Relaxed surfaces of C3Be2W2 (P63/mmc)

Miller indices refer to the conventional cell with roughly a = 3.0 Å, c = 65.2 Å. A slab's termination, or an adsorbate's site, needn't be the most stable one. Unless it was free, the lattice is the bulk crystal's, which may come from another functional.

A (0001) slab (16 Be, 24 C and 16 W atoms), relaxed in r2SCAN with the first 46 atoms held:
56
Lattice="2.9502 0 0 -1.4751 2.555 0 0 0 78.5481" pbc="T T F"
Be 0 0 12.422
C 0 1.703 13.04
Be 1.475 0.852 13.669
Be 0 1.703 14.966
C 1.475 0.852 15.52
W 0 0 16.924
C 1.475 0.852 18.329
W 0 0 19.734
C 1.475 0.852 21.148
W 0 0 22.56
C 1.475 0.852 23.972
W 0 0 25.384
C 1.475 0.852 26.796
W 0 0 28.208
C 1.475 0.852 29.619
W 0 0 31.031
C 1.475 0.852 32.444
W 0 0 33.858
C 1.475 0.852 35.263
W 0 0 36.667
C 1.475 0.852 38.071
Be 0 1.703 38.626
Be 1.475 0.852 39.922
C 0 1.703 40.551
Be 0 0 41.169
Be 0 1.703 42.449
C 0 0 43.072
Be 1.475 0.852 43.695
Be 0 0 44.974
C 1.475 0.852 45.593
Be 0 1.703 46.221
Be 1.475 0.852 47.518
C 0 1.703 48.072
W 0 0 49.476
C 0 1.703 50.881
W 0 0 52.286
C 0 1.703 53.7
W 0 0 55.112
C 0 1.703 56.524
W 0 0 57.936
C 0 1.703 59.348
W 0 0 60.76
C 0 1.703 62.172
W 0 0 63.584
C 0 1.703 64.996
W 0 0 66.41
Be 0 1.703 7.468
C 1.475 0.852 7.969
Be 0 0 8.595
Be 1.475 0.852 9.904
C 0 0 10.517
Be 0 1.703 11.143
C 0 1.703 67.806
W 0 0 69.219
C 0 1.703 70.637
Be 1.475 0.852 71.096

A (0001) slab (16 Be, 24 C and 16 W atoms), relaxed in r2SCAN with the first 45 atoms held:
56
Lattice="2.9502 0 0 -1.4751 2.555 0 0 0 78.565" pbc="T T F"
Be 0 1.703 12.439
C 1.475 0.852 12.993
W 0 0 14.397
C 1.475 0.852 15.802
W 0 0 17.207
C 1.475 0.852 18.621
W 0 0 20.033
C 1.475 0.852 21.445
W 0 0 22.857
C 1.475 0.852 24.269
W 0 0 25.681
C 1.475 0.852 27.093
W 0 0 28.505
C 1.475 0.852 29.917
W 0 0 31.331
C 1.475 0.852 32.736
W 0 0 34.141
C 1.475 0.852 35.545
Be 0 1.703 36.099
Be 1.475 0.852 37.396
C 0 1.703 38.024
Be 0 0 38.643
Be 0 1.703 39.922
C 0 0 40.545
Be 1.475 0.852 41.168
Be 0 0 42.448
C 1.475 0.852 43.066
Be 0 1.703 43.695
Be 1.475 0.852 44.991
C 0 1.703 45.546
W 0 0 46.95
C 0 1.703 48.354
W 0 0 49.759
C 0 1.703 51.173
W 0 0 52.586
C 0 1.703 53.998
W 0 0 55.409
C 0 1.703 56.821
W 0 0 58.233
C 0 1.703 59.645
W 0 0 61.057
C 0 1.703 62.469
W 0 0 63.883
C 0 1.703 65.288
W 0 0 66.693
Be 1.475 0.852 7.461
C 0 0 7.963
Be 0 1.703 8.588
Be 0 0 9.9
C 0 1.703 10.513
Be 1.475 0.852 11.14
C 0 1.703 68.097
Be 1.475 0.852 68.651
Be 0 1.703 69.976
C 1.475 0.852 70.603
Be 0 0 71.106
